Relaxed structures from a DFT study of an adlayer of CH2CHCH2 on Si-terminated CoSi2(111)

They can include metastable forms and reference structures, such as a clean host or a free molecule. Learned potentials proposed many of the starting structures, and made any amorphous part.

A slab (C18Co36H30Si72), relaxed in rev-vdW-DF2 with the first 54 atoms held:
156
Lattice="11.3475 0 0 -5.6737 9.8272 0 0 0 30" pbc="T T F"
Si 0 2.184 6
Si 3.783 2.184 6
Si 7.565 2.184 6
Si -1.891 5.46 6
Si 1.891 5.46 6
Si 5.674 5.46 6
Si -3.782 8.735 6
Si 0 8.735 6
Si 3.783 8.735 6
Co 1.891 1.092 6.772
Co 5.674 1.092 6.772
Co 9.456 1.092 6.772
Co 0 4.368 6.772
Co 3.783 4.368 6.772
Co 7.565 4.368 6.772
Co -1.891 7.643 6.772
Co 1.891 7.643 6.772
Co 5.674 7.643 6.772
Si 0 0 7.544
Si 3.783 0 7.544
Si 7.565 0 7.544
Si -1.891 3.276 7.544
Si 1.891 3.276 7.544
Si 5.674 3.276 7.544
Si -3.783 6.552 7.544
Si 0 6.552 7.544
Si 3.783 6.552 7.544
Si 1.891 1.092 9.088
Si 5.674 1.092 9.088
Si 9.456 1.092 9.088
Si 0 4.368 9.088
Si 3.783 4.368 9.088
Si 7.565 4.368 9.088
Si -1.891 7.643 9.088
Si 1.891 7.643 9.088
Si 5.674 7.643 9.088
Co 0 0 9.861
Co 3.783 0 9.861
Co 7.565 0 9.861
Co -1.891 3.276 9.861
Co 1.891 3.276 9.861
Co 5.674 3.276 9.861
Co -3.783 6.552 9.861
Co 0 6.552 9.861
Co 3.783 6.552 9.861
Si 0 2.184 10.633
Si 3.783 2.184 10.633
Si 7.565 2.184 10.633
Si -1.891 5.46 10.633
Si 1.891 5.46 10.633
Si 5.674 5.46 10.633
Si -3.782 8.735 10.633
Si 0 8.735 10.633
Si 3.783 8.735 10.633
Si 0.018 0.02 12.135
Si 7.578 0.021 12.143
Si -1.875 3.306 12.134
Si 1.916 3.308 12.146
Si 5.687 3.318 12.149
Si 3.801 6.549 12.146
Si -3.782 6.556 12.144
Si 0.027 6.56 12.146
Si -1.874 9.821 12.127
Co 3.803 2.206 12.923
Co 0.012 2.229 13.012
Co 7.582 2.237 13.002
Co -1.882 5.495 13.03
Co -3.768 8.771 13.011
Co 0.014 8.764 13.018
Co 3.791 8.768 13.016
Co 1.935 5.485 13.066
Co 5.66 5.483 13.084
Si 1.918 1.124 13.506
Si 5.672 1.121 13.515
Si 9.474 1.118 13.532
Si 0.018 4.394 13.541
Si -1.892 7.66 13.54
Si 5.697 7.67 13.526
Si 7.565 4.396 13.567
Si 1.896 7.654 13.553
Si 3.794 4.304 13.682
Si 7.598 1.444 15.197
Si 3.817 7.951 15.226
Si 0.027 1.367 15.256
Si 3.811 1.56 15.262
Si -1.89 4.626 15.284
Si 1.919 4.706 15.337
Si -3.744 7.961 15.315
Si -0.037 7.957 15.254
Si 5.678 4.685 15.369
Co 1.968 0.312 15.573
Co 5.68 0.32 15.628
Co 0.036 3.542 15.603
Co -1.875 6.8 15.629
Co 5.705 6.872 15.612
Co 9.469 0.282 15.652
Co 7.557 3.561 15.662
Co 1.873 6.899 15.756
Co 3.776 3.686 16.064
Si 1.89 9.144 16.358
Si 1.852 2.415 16.607
Si 9.486 2.47 16.604
Si -0.039 5.707 16.571
Si 7.59 5.742 16.636
Si 3.847 5.905 16.644
Si -1.85 9.041 16.615
Si 5.706 9.048 16.622
Si 5.736 2.43 16.662
C 1.791 6.949 17.886
C 3.702 3.366 18.14
C 0.727 5.936 18.294
C 3.229 6.669 18.284
H 1.467 7.938 18.267
C 2.394 2.626 18.42
C 5.026 2.668 18.428
H 3.765 7.625 18.382
C 9.614 2.538 18.518
C 7.367 5.947 18.535
H -4.181 9.026 18.496
C -1.826 9.055 18.544
C -5.235 9.338 18.5
H 0.474 0.606 18.61
H 3.685 4.339 18.635
H 1.184 4.982 18.595
H 7.036 6.997 18.58
H 3.321 0.166 18.788
H -0.971 1.8 18.806
H -1.347 3.545 18.753
H 0.275 9.66 18.821
H 6.497 5.349 18.862
H -2.461 8.242 18.925
H 2.52 1.687 18.978
H 4.923 1.721 18.977
H 1.679 3.239 18.99
H 5.687 3.322 19.016
H -1.856 6.134 19.058
H 0.096 6.297 19.116
C 8.324 2.304 19.206
H 7.659 3.168 19.225
H 3.333 6.126 19.24
C -0.524 9.058 19.269
C -2.813 5.771 19.445
H 5.395 7.631 19.712
C 5.464 8.722 19.693
H 8.54 0.271 19.804
C 7.914 1.166 19.781
H 6.947 1.115 20.28
C -0.291 8.426 20.425
C -2.853 5.247 20.674
H 10.795 0.657 20.839
C 5.059 9.395 20.776
H -1.061 7.827 20.918
H 0.681 8.493 20.919
H 7.566 4.87 21.111
H -1.953 5.164 21.286
H 4.647 8.877 21.644

A slab (C18Co36H30Si72), relaxed in rev-vdW-DF2 with the first 54 atoms held:
156
Lattice="11.3475 0 0 -5.6737 9.8272 0 0 0 30" pbc="T T F"
Si 0 2.184 6
Si 3.783 2.184 6
Si 7.565 2.184 6
Si -1.891 5.46 6
Si 1.891 5.46 6
Si 5.674 5.46 6
Si -3.782 8.735 6
Si 0 8.735 6
Si 3.783 8.735 6
Co 1.891 1.092 6.772
Co 5.674 1.092 6.772
Co 9.456 1.092 6.772
Co 0 4.368 6.772
Co 3.783 4.368 6.772
Co 7.565 4.368 6.772
Co -1.891 7.643 6.772
Co 1.891 7.643 6.772
Co 5.674 7.643 6.772
Si 0 0 7.544
Si 3.783 0 7.544
Si 7.565 0 7.544
Si -1.891 3.276 7.544
Si 1.891 3.276 7.544
Si 5.674 3.276 7.544
Si -3.783 6.552 7.544
Si 0 6.552 7.544
Si 3.783 6.552 7.544
Si 1.891 1.092 9.088
Si 5.674 1.092 9.088
Si 9.456 1.092 9.088
Si 0 4.368 9.088
Si 3.783 4.368 9.088
Si 7.565 4.368 9.088
Si -1.891 7.643 9.088
Si 1.891 7.643 9.088
Si 5.674 7.643 9.088
Co 0 0 9.861
Co 3.783 0 9.861
Co 7.565 0 9.861
Co -1.891 3.276 9.861
Co 1.891 3.276 9.861
Co 5.674 3.276 9.861
Co -3.783 6.552 9.861
Co 0 6.552 9.861
Co 3.783 6.552 9.861
Si 0 2.184 10.633
Si 3.783 2.184 10.633
Si 7.565 2.184 10.633
Si -1.891 5.46 10.633
Si 1.891 5.46 10.633
Si 5.674 5.46 10.633
Si -3.782 8.735 10.633
Si 0 8.735 10.633
Si 3.783 8.735 10.633
Si 0.011 0 12.137
Si -1.866 3.321 12.136
Si 1.92 3.3 12.138
Si 5.684 3.331 12.148
Si -1.86 9.811 12.132
Si 1.903 9.82 12.138
Si -3.781 6.562 12.152
Si 0.039 6.575 12.159
Si 3.793 6.562 12.163
Co 3.804 2.216 12.909
Co 0.023 2.235 12.988
Co 7.582 2.246 12.974
Co -1.873 5.509 13.03
Co 1.927 5.466 13
Co -3.765 8.767 13.02
Co 5.661 5.491 13.087
Co 0.035 8.763 13.064
Co 3.771 8.754 13.057
Si 1.927 1.119 13.485
Si 5.675 1.132 13.487
Si 9.474 1.127 13.468
Si 0.026 4.398 13.555
Si 7.569 4.404 13.566
Si -1.878 7.67 13.569
Si 5.687 7.675 13.559
Si 3.776 4.323 13.684
Si 1.888 7.601 13.677
Si 0.077 1.397 15.206
Si 7.611 1.445 15.162
Si 3.81 1.606 15.224
Si -1.883 4.662 15.277
Si 1.913 4.864 15.345
Si -3.749 7.96 15.328
Si -0.039 8.021 15.346
Si 3.761 7.983 15.328
Si 5.683 4.709 15.361
Co 9.524 0.324 15.539
Co 1.992 0.321 15.568
Co 5.673 0.384 15.592
Co 0.049 3.578 15.649
Co 5.676 6.893 15.648
Co 7.574 3.574 15.662
Co -1.871 6.819 15.655
Co 3.752 3.721 16.048
Co 1.827 7.049 16.054
Si 9.495 2.453 16.503
Si 1.865 2.451 16.591
Si 5.73 2.473 16.611
Si 5.713 9.081 16.592
Si 1.936 9.322 16.586
Si -0.055 5.72 16.657
Si 7.582 5.758 16.651
Si 3.832 5.917 16.71
Si -1.856 9.123 16.651
C 3.722 3.29 18.121
C 1.709 6.789 18.134
C 2.482 2.445 18.389
C 5.091 2.678 18.403
C 0.649 5.736 18.429
C 3.174 6.51 18.424
H -4.151 8.851 18.402
C 9.502 2.069 18.503
H -2.113 7.64 18.527
H -0.508 8.339 18.534
C -1.577 8.604 18.53
C -5.155 9.3 18.473
C 7.861 0.134 18.551
H 0.701 0.549 18.616
H 10.348 1.395 18.635
H 3.625 4.247 18.629
H 1.067 4.743 18.644
H 6.195 5.564 18.632
C 7.256 5.869 18.566
H 3.696 7.463 18.584
H 1.387 7.726 18.596
H 2.731 1.424 18.701
C 8.208 1.51 18.686
H 7.384 2.21 18.822
H 7.296 6.934 18.831
H -1.682 3.063 18.938
H 2.973 9.273 18.886
H 5.043 1.733 18.966
H 5.717 3.39 18.966
H 1.205 9.737 18.986
H 1.808 2.884 19.144
H -0.048 6.013 19.234
H 3.35 5.888 19.323
H 7.926 3.989 19.457
C 8.071 5.069 19.513
H 5.404 7.635 19.68
C 5.497 8.724 19.655
C -1.913 9.335 19.784
H -2.964 9.594 19.947
C -2.431 5.544 20.436
H -2.263 6.615 20.578
H 0.009 9.353 20.709
C 5.05 9.414 20.713
H 10.809 0.675 20.774
C -1.05 9.617 20.77
H -1.888 4.869 21.101
H 4.585 8.909 21.561
H 4.295 0.289 21.683

A slab (C18Co36H30Si72), relaxed in rev-vdW-DF2 with the first 54 atoms held:
156
Lattice="11.3475 0 0 -5.6737 9.8272 0 0 0 30" pbc="T T F"
Si 0 2.184 6
Si 3.783 2.184 6
Si 7.565 2.184 6
Si -1.891 5.46 6
Si 1.891 5.46 6
Si 5.674 5.46 6
Si -3.782 8.735 6
Si 0 8.735 6
Si 3.783 8.735 6
Co 1.891 1.092 6.772
Co 5.674 1.092 6.772
Co 9.456 1.092 6.772
Co 0 4.368 6.772
Co 3.783 4.368 6.772
Co 7.565 4.368 6.772
Co -1.891 7.643 6.772
Co 1.891 7.643 6.772
Co 5.674 7.643 6.772
Si 0 0 7.544
Si 3.783 0 7.544
Si 7.565 0 7.544
Si -1.891 3.276 7.544
Si 1.891 3.276 7.544
Si 5.674 3.276 7.544
Si -3.783 6.552 7.544
Si 0 6.552 7.544
Si 3.783 6.552 7.544
Si 1.891 1.092 9.088
Si 5.674 1.092 9.088
Si 9.456 1.092 9.088
Si 0 4.368 9.088
Si 3.783 4.368 9.088
Si 7.565 4.368 9.088
Si -1.891 7.643 9.088
Si 1.891 7.643 9.088
Si 5.674 7.643 9.088
Co 0 0 9.861
Co 3.783 0 9.861
Co 7.565 0 9.861
Co -1.891 3.276 9.861
Co 1.891 3.276 9.861
Co 5.674 3.276 9.861
Co -3.783 6.552 9.861
Co 0 6.552 9.861
Co 3.783 6.552 9.861
Si 0 2.184 10.633
Si 3.783 2.184 10.633
Si 7.565 2.184 10.633
Si -1.891 5.46 10.633
Si 1.891 5.46 10.633
Si 5.674 5.46 10.633
Si -3.782 8.735 10.633
Si 0 8.735 10.633
Si 3.783 8.735 10.633
Si 0.014 0.014 12.137
Si 7.584 0.015 12.141
Si -1.871 3.31 12.133
Si 1.916 3.309 12.145
Si 5.685 3.324 12.15
Si 0.032 6.562 12.147
Si 7.559 6.556 12.147
Si -1.875 9.819 12.126
Si 3.8 6.552 12.154
Co 3.8 2.207 12.909
Co 0.016 2.231 13.01
Co 7.585 2.242 12.99
Co -1.881 5.499 13.022
Co -3.773 8.769 13.014
Co 0.022 8.767 13.019
Co 3.789 8.761 13.035
Co 1.934 5.481 13.062
Co 5.656 5.481 13.099
Si 1.92 1.122 13.504
Si 5.673 1.128 13.494
Si 9.476 1.121 13.519
Si 0.017 4.397 13.542
Si -1.888 7.667 13.529
Si 7.565 4.399 13.567
Si 1.894 7.646 13.584
Si 5.695 7.665 13.553
Si 3.788 4.298 13.695
Si 0.043 1.371 15.245
Si 7.604 1.457 15.182
Si 3.813 1.59 15.24
Si -1.893 4.635 15.271
Si -3.742 7.963 15.318
Si -0.046 7.981 15.264
Si 3.806 7.952 15.262
Si 1.917 4.733 15.351
Si 5.666 4.694 15.39
Co 1.986 0.318 15.581
Co 5.678 0.34 15.597
Co 9.478 0.294 15.631
Co 0.033 3.548 15.607
Co -1.87 6.809 15.6
Co 7.554 3.573 15.666
Co 5.702 6.878 15.659
Co 1.849 6.924 15.824
Co 3.763 3.695 16.085
Si 1.889 9.182 16.365
Si 1.845 2.427 16.609
Si 5.741 2.443 16.637
Si 9.489 2.475 16.592
Si -0.054 5.705 16.578
Si 7.606 5.752 16.627
Si -1.86 9.077 16.648
Si 5.709 9.062 16.613
Si 3.826 5.911 16.691
C 1.72 6.909 17.967
C 3.697 3.277 18.149
C 0.652 5.881 18.336
H 1.402 7.896 18.346
C 2.385 2.542 18.425
C 4.988 2.51 18.389
C 3.161 6.614 18.351
H -4.122 9.201 18.422
C 9.528 2.489 18.525
C 7.746 5.989 18.527
H 3.702 7.561 18.508
H -1.121 7.734 18.479
C -1.35 8.809 18.548
C -5.207 9.392 18.468
H 0.388 0.654 18.608
H 1.105 4.916 18.608
H -3.639 7.09 18.597
H -0.386 9.336 18.614
H 4.806 1.484 18.729
H 3.721 4.237 18.671
H -0.946 1.896 18.829
H -1.644 3.537 18.82
H 2.53 1.56 18.896
H -2.594 5.691 18.866
H 5.661 5.474 19.024
C 8.255 1.972 19.074
H 5.626 3.014 19.123
H 1.689 3.121 19.053
H 7.483 2.728 19.22
H -0.006 6.194 19.162
C 7.963 0.687 19.345
H 3.26 6.016 19.275
H 3.036 9.724 19.266
C 6.69 5.404 19.399
H 5.611 7.58 19.613
C 5.579 8.672 19.642
H 6.985 0.409 19.743
C -2.147 9.032 19.787
H -3.026 8.398 19.937
C 6.901 4.83 20.589
H 4.706 0.704 20.747
C 3.833 0.049 20.781
C 5.118 9.257 20.754
H 10.746 0.517 20.858
H 7.906 4.736 21.009
H 6.077 4.431 21.185
H 4.759 8.665 21.598
H 3.208 0.107 21.674

A slab (C21Co36H35Si72), relaxed in rev-vdW-DF2 with the first 54 atoms held:
164
Lattice="11.3475 0 0 -5.6737 9.8272 0 0 0 30" pbc="T T F"
Si 0 2.184 6
Si 3.783 2.184 6
Si 7.565 2.184 6
Si -1.891 5.46 6
Si 1.891 5.46 6
Si 5.674 5.46 6
Si -3.782 8.735 6
Si 0 8.735 6
Si 3.783 8.735 6
Co 1.891 1.092 6.772
Co 5.674 1.092 6.772
Co 9.456 1.092 6.772
Co 0 4.368 6.772
Co 3.783 4.368 6.772
Co 7.565 4.368 6.772
Co -1.891 7.643 6.772
Co 1.891 7.643 6.772
Co 5.674 7.643 6.772
Si 0 0 7.544
Si 3.783 0 7.544
Si 7.565 0 7.544
Si -1.891 3.276 7.544
Si 1.891 3.276 7.544
Si 5.674 3.276 7.544
Si -3.783 6.552 7.544
Si 0 6.552 7.544
Si 3.783 6.552 7.544
Si 1.891 1.092 9.088
Si 5.674 1.092 9.088
Si 9.456 1.092 9.088
Si 0 4.368 9.088
Si 3.783 4.368 9.088
Si 7.565 4.368 9.088
Si -1.891 7.643 9.088
Si 1.891 7.643 9.088
Si 5.674 7.643 9.088
Co 0 0 9.861
Co 3.783 0 9.861
Co 7.565 0 9.861
Co -1.891 3.276 9.861
Co 1.891 3.276 9.861
Co 5.674 3.276 9.861
Co -3.783 6.552 9.861
Co 0 6.552 9.861
Co 3.783 6.552 9.861
Si 0 2.184 10.633
Si 3.783 2.184 10.633
Si 7.565 2.184 10.633
Si -1.891 5.46 10.633
Si 1.891 5.46 10.633
Si 5.674 5.46 10.633
Si -3.782 8.735 10.633
Si 0 8.735 10.633
Si 3.783 8.735 10.633
Si 1.867 3.248 12.144
Si 5.663 3.256 12.134
Si 3.785 6.527 12.133
Si -5.657 9.809 12.148
Si -1.923 9.789 12.149
Si 1.898 9.815 12.12
Si -1.886 3.285 12.152
Si -3.755 6.531 12.158
Si -0.043 6.507 12.162
Co -0.028 8.703 12.903
Co 3.743 2.148 13.004
Co 7.536 2.156 12.999
Co 1.854 5.423 12.979
Co 5.655 5.426 13.02
Co 3.761 8.704 12.99
Co -0.02 2.181 13.056
Co -1.904 5.449 13.138
Co -3.776 8.691 13.081
Si 5.656 1.052 13.488
Si 9.442 1.066 13.505
Si 3.761 4.352 13.527
Si 1.865 7.625 13.473
Si 5.66 7.623 13.528
Si 1.872 1.064 13.572
Si 7.551 4.34 13.559
Si 0.008 4.376 13.659
Si -1.836 7.659 13.708
Si 4.517 2.575 15.215
Si 0.55 9.038 15.202
Si 8.238 2.498 15.262
Si 0.717 2.578 15.316
Si 2.544 5.82 15.253
Si 6.346 5.826 15.308
Si 4.46 9.102 15.289
Si -1.258 5.837 15.443
Si -3.099 9.106 15.389
Co 2.552 8.06 15.534
Co 6.373 1.411 15.571
Co 2.644 1.494 15.627
Co 10.191 1.46 15.556
Co 4.463 4.759 15.628
Co 6.353 8.023 15.605
Co 8.227 4.683 15.674
Co 0.668 4.778 15.925
Co -1.258 7.995 16.061
Si 0.693 0.387 16.643
Si 8.246 0.378 16.624
Si 4.516 0.472 16.619
Si -1.287 3.551 16.595
Si 2.66 3.63 16.603
Si 6.326 3.616 16.626
Si 4.407 6.928 16.586
Si 0.797 6.99 16.608
Si -3.226 6.863 16.709
C 0.571 4.406 18.035
C -0.835 8.257 18.127
C -0.532 3.412 18.331
H -0.169 2.385 18.432
C 2 4.018 18.352
C 0.545 7.662 18.358
C -0.973 9.739 18.429
H 9.77 0.292 18.484
C 1.244 0.415 18.534
C 8.755 0.726 18.489
H 8.919 1.815 18.476
H 4.26 2.43 18.543
C 6.302 3.299 18.52
H 0.289 5.364 18.471
H 6.693 6.165 18.488
C 4.328 7.326 18.476
H 1.294 8.451 18.474
H -3.708 9.41 18.475
H 1.851 1.33 18.592
H 6.993 2.446 18.605
C -3.665 6.642 18.583
H -1.592 7.66 18.63
H 5.252 7.921 18.554
H 3.492 8.027 18.592
H 2.571 4.889 18.709
H 5.587 0.344 18.917
H 3.822 0.148 19.045
H -2.602 4.78 18.96
H 2.096 3.226 19.11
H 6.775 4.121 19.075
H -3.827 7.61 19.082
C 5.013 2.912 19.174
H -1.109 3.657 19.232
H 0.603 7.003 19.24
C -2.777 5.769 19.39
H 4.971 5.454 19.459
C 4.303 6.312 19.56
C 0.439 0.268 19.781
C 8.099 0.359 19.777
H 5.562 9.161 19.927
H 2.242 9.126 19.97
C 4.745 3.068 20.474
C -2.188 6.086 20.55
H 0.922 2.12 20.717
H 7.989 2.291 20.668
C 3.533 6.38 20.653
C 0.391 1.166 20.774
C 7.809 1.217 20.763
H 2.836 7.204 20.821
H 3.801 2.73 20.906
H -2.327 7.065 21.018
H -1.543 5.375 21.072
H 5.46 3.54 21.155
H 3.571 5.6 21.416
H 7.377 0.871 21.703
H -0.195 0.979 21.674

A slab (C21Co36H35Si72), relaxed in rev-vdW-DF2 with the first 54 atoms held:
164
Lattice="11.3475 0 0 -5.6737 9.8272 0 0 0 30" pbc="T T F"
Si 0 2.184 6
Si 3.783 2.184 6
Si 7.565 2.184 6
Si -1.891 5.46 6
Si 1.891 5.46 6
Si 5.674 5.46 6
Si -3.782 8.735 6
Si 0 8.735 6
Si 3.783 8.735 6
Co 1.891 1.092 6.772
Co 5.674 1.092 6.772
Co 9.456 1.092 6.772
Co 0 4.368 6.772
Co 3.783 4.368 6.772
Co 7.565 4.368 6.772
Co -1.891 7.643 6.772
Co 1.891 7.643 6.772
Co 5.674 7.643 6.772
Si 0 0 7.544
Si 3.783 0 7.544
Si 7.565 0 7.544
Si -1.891 3.276 7.544
Si 1.891 3.276 7.544
Si 5.674 3.276 7.544
Si -3.783 6.552 7.544
Si 0 6.552 7.544
Si 3.783 6.552 7.544
Si 1.891 1.092 9.088
Si 5.674 1.092 9.088
Si 9.456 1.092 9.088
Si 0 4.368 9.088
Si 3.783 4.368 9.088
Si 7.565 4.368 9.088
Si -1.891 7.643 9.088
Si 1.891 7.643 9.088
Si 5.674 7.643 9.088
Co 0 0 9.861
Co 3.783 0 9.861
Co 7.565 0 9.861
Co -1.891 3.276 9.861
Co 1.891 3.276 9.861
Co 5.674 3.276 9.861
Co -3.783 6.552 9.861
Co 0 6.552 9.861
Co 3.783 6.552 9.861
Si 0 2.184 10.633
Si 3.783 2.184 10.633
Si 7.565 2.184 10.633
Si -1.891 5.46 10.633
Si 1.891 5.46 10.633
Si 5.674 5.46 10.633
Si -3.782 8.735 10.633
Si 0 8.735 10.633
Si 3.783 8.735 10.633
Si 1.866 3.25 12.145
Si -1.885 3.283 12.149
Si 5.661 3.256 12.132
Si 3.788 6.529 12.132
Si -5.657 9.811 12.148
Si -1.928 9.789 12.149
Si 1.897 9.813 12.119
Si -3.756 6.532 12.158
Si -0.041 6.507 12.16
Co -0.034 8.702 12.908
Co 3.74 2.148 13.003
Co 7.534 2.155 12.996
Co 1.86 5.426 12.982
Co 5.658 5.425 13.021
Co 3.762 8.706 12.993
Co -0.02 2.185 13.058
Co -1.9 5.445 13.133
Co -3.783 8.692 13.082
Si 5.653 1.055 13.484
Si 9.442 1.068 13.502
Si 3.763 4.352 13.528
Si 1.865 7.627 13.47
Si 5.658 7.62 13.534
Si 1.871 1.066 13.58
Si 7.555 4.338 13.552
Si 0.015 4.381 13.66
Si -1.848 7.654 13.695
Si 4.504 2.572 15.214
Si 0.563 9.051 15.197
Si 8.24 2.499 15.26
Si 0.716 2.591 15.316
Si 2.564 5.834 15.258
Si 6.357 5.811 15.302
Si 4.47 9.109 15.293
Si -1.24 5.837 15.437
Si -3.113 9.105 15.39
Co 2.558 8.07 15.524
Co 6.37 1.421 15.565
Co 10.191 1.468 15.551
Co 4.471 4.757 15.626
Co 6.35 8.004 15.615
Co 2.626 1.493 15.65
Co 8.243 4.68 15.662
Co 0.696 4.783 15.936
Co -1.255 8.009 16.025
Si 0.693 0.407 16.642
Si 8.239 0.377 16.609
Si 4.513 0.479 16.606
Si -1.278 3.562 16.593
Si 2.676 3.635 16.616
Si 6.33 3.615 16.624
Si 4.438 6.938 16.603
Si 0.792 7.003 16.598
Si -3.207 6.852 16.692
C 0.645 4.393 18.051
C -0.873 8.27 18.101
C -0.489 3.425 18.315
C 0.51 7.692 18.34
H 9.765 0.283 18.428
H -0.12 2.397 18.379
C 2.044 3.908 18.391
H 2.914 6.651 18.414
C -1.03 9.747 18.414
C 8.749 0.707 18.479
H 8.898 1.799 18.488
C 6.326 3.289 18.519
H 0.409 5.355 18.503
H 6.733 6.151 18.482
C 3.922 7.103 18.462
H 1.251 8.49 18.458
H -3.766 9.434 18.545
C -4.812 9.774 18.541
H 4.28 2.436 18.614
H 6.987 2.41 18.579
C -3.608 6.602 18.56
H -1.625 7.659 18.593
H 3.76 8.175 18.622
H 5.922 8.857 18.585
H -2.564 4.722 18.912
H 2.649 4.677 18.893
H 3.723 0.143 18.969
H 5.494 0.351 18.963
H 2.046 3.002 19.014
H 6.837 4.094 19.065
H -3.753 7.559 19.076
C 5.043 2.95 19.205
H -1.044 3.642 19.238
H 0.562 7.046 19.233
C -2.724 5.71 19.346
H 4.842 5.436 19.561
C 4.656 6.511 19.611
C 8.124 0.289 19.768
C 0.609 0.745 19.774
H -0.429 1.015 19.991
H 2.349 9.043 19.956
C 4.79 3.203 20.493
C -2.127 6.014 20.506
H 2.59 0.816 20.562
C 1.536 1.075 20.683
H 7.87 2.206 20.666
C 5.038 7.18 20.706
C 7.773 1.122 20.758
H 4.862 8.252 20.825
H 3.842 2.925 20.955
H -1.486 5.295 21.023
H -2.255 6.992 20.978
H 5.52 3.712 21.129
H 5.555 6.673 21.523
H 1.264 1.616 21.592
H 7.371 0.742 21.698

A slab (C21Co36H35Si72), relaxed in rev-vdW-DF2 with the first 54 atoms held:
164
Lattice="11.3475 0 0 -5.6737 9.8272 0 0 0 30" pbc="T T F"
Si 0 2.184 6
Si 3.783 2.184 6
Si 7.565 2.184 6
Si -1.891 5.46 6
Si 1.891 5.46 6
Si 5.674 5.46 6
Si -3.782 8.735 6
Si 0 8.735 6
Si 3.783 8.735 6
Co 1.891 1.092 6.772
Co 5.674 1.092 6.772
Co 9.456 1.092 6.772
Co 0 4.368 6.772
Co 3.783 4.368 6.772
Co 7.565 4.368 6.772
Co -1.891 7.643 6.772
Co 1.891 7.643 6.772
Co 5.674 7.643 6.772
Si 0 0 7.544
Si 3.783 0 7.544
Si 7.565 0 7.544
Si -1.891 3.276 7.544
Si 1.891 3.276 7.544
Si 5.674 3.276 7.544
Si -3.783 6.552 7.544
Si 0 6.552 7.544
Si 3.783 6.552 7.544
Si 1.891 1.092 9.088
Si 5.674 1.092 9.088
Si 9.456 1.092 9.088
Si 0 4.368 9.088
Si 3.783 4.368 9.088
Si 7.565 4.368 9.088
Si -1.891 7.643 9.088
Si 1.891 7.643 9.088
Si 5.674 7.643 9.088
Co 0 0 9.861
Co 3.783 0 9.861
Co 7.565 0 9.861
Co -1.891 3.276 9.861
Co 1.891 3.276 9.861
Co 5.674 3.276 9.861
Co -3.783 6.552 9.861
Co 0 6.552 9.861
Co 3.783 6.552 9.861
Si 0 2.184 10.633
Si 3.783 2.184 10.633
Si 7.565 2.184 10.633
Si -1.891 5.46 10.633
Si 1.891 5.46 10.633
Si 5.674 5.46 10.633
Si -3.782 8.735 10.633
Si 0 8.735 10.633
Si 3.783 8.735 10.633
Si 1.851 3.242 12.149
Si 5.655 3.251 12.136
Si 3.79 6.536 12.128
Si 1.9 9.82 12.122
Si -1.884 3.312 12.171
Si -3.753 6.534 12.16
Si -0.057 6.51 12.164
Si -5.657 9.806 12.16
Si -1.928 9.778 12.156
Co 1.851 5.427 12.917
Co -0.019 8.71 12.884
Co 3.726 2.133 12.996
Co 7.528 2.161 12.995
Co 5.651 5.421 13.013
Co 3.761 8.706 13.001
Co -0.033 2.189 13.07
Co -3.759 8.668 13.128
Co -1.9 5.504 13.221
Si 5.653 1.044 13.504
Si 9.429 1.071 13.515
Si 3.742 4.352 13.497
Si 1.858 7.618 13.46
Si 5.652 7.617 13.544
Si 1.853 1.057 13.584
Si 7.555 4.343 13.564
Si 0.024 4.403 13.7
Si -1.774 7.706 13.82
Si 4.444 2.567 15.19
Si 2.458 5.77 15.222
Si 0.446 8.956 15.18
Si 8.148 2.465 15.284
Si 0.638 2.57 15.343
Si 6.287 5.785 15.3
Si 4.402 9.072 15.309
Si -3.189 9.062 15.398
Si -1.307 5.849 15.524
Co 2.502 8.023 15.534
Co 6.275 1.351 15.642
Co 10.109 1.438 15.591
Co 4.392 4.734 15.611
Co 2.58 1.463 15.667
Co 8.178 4.67 15.692
Co 6.281 7.978 15.651
Co 0.588 4.763 16.008
Co -1.339 7.998 16.357
Si 4.406 0.434 16.508
Si 8.169 0.32 16.642
Si 0.604 0.376 16.649
Si -1.362 3.523 16.628
Si 2.598 3.607 16.608
Si 6.261 3.578 16.603
Si 4.372 6.873 16.613
Si 0.805 6.963 16.638
Si -3.316 6.798 16.756
C 0.473 4.359 18.086
C -1.341 9.045 18.247
C -0.841 7.681 18.31
C -0.655 3.388 18.381
C 1.906 3.949 18.366
H 6.529 6.071 18.364
C 8.561 0.749 18.523
H 9.662 0.684 18.481
H -0.316 2.36 18.525
C 6.1 3.552 18.528
H 0.214 5.31 18.543
C 3.994 7.215 18.497
H 2.9 7.259 18.486
C 0.63 7.484 18.455
H 4.336 8.264 18.515
H -3.988 9.276 18.498
C 1.078 0.361 18.559
H 8.34 1.829 18.573
C 7.462 6.613 18.587
H 1.141 8.446 18.575
H 1.782 1.2 18.656
H -2.326 9.219 18.678
H -0.6 9.741 18.667
H 5.583 4.468 18.848
H 2.494 4.794 18.757
H -1.466 6.933 18.793
H 5.928 1.419 18.87
H 7.139 3.604 18.897
H -4.199 7.586 18.992
C 5.439 2.363 19.111
H 2.006 3.111 19.071
H -1.26 3.668 19.256
H -2.708 4.899 19.296
H 0.929 6.812 19.269
C -3.128 5.856 19.617
C 8.133 0.086 19.789
C 0.236 0.247 19.782
C 4.429 6.542 19.756
C 4.385 2.368 19.936
H 2.699 8.854 19.899
H 5.285 9.182 19.883
H 5.496 6.486 19.973
H 3.913 3.302 20.245
H 3.983 1.441 20.353
H 2.511 6.129 20.607
C 3.599 6.084 20.704
C 0.245 1.109 20.807
H 0.857 2.015 20.793
C 7.6 0.704 20.851
H 7.365 1.771 20.85
C -2.957 6.241 20.889
H -3.353 7.193 21.256
H -2.406 5.624 21.601
H 3.989 5.648 21.626
H -0.375 0.94 21.689
H 7.381 0.153 21.768
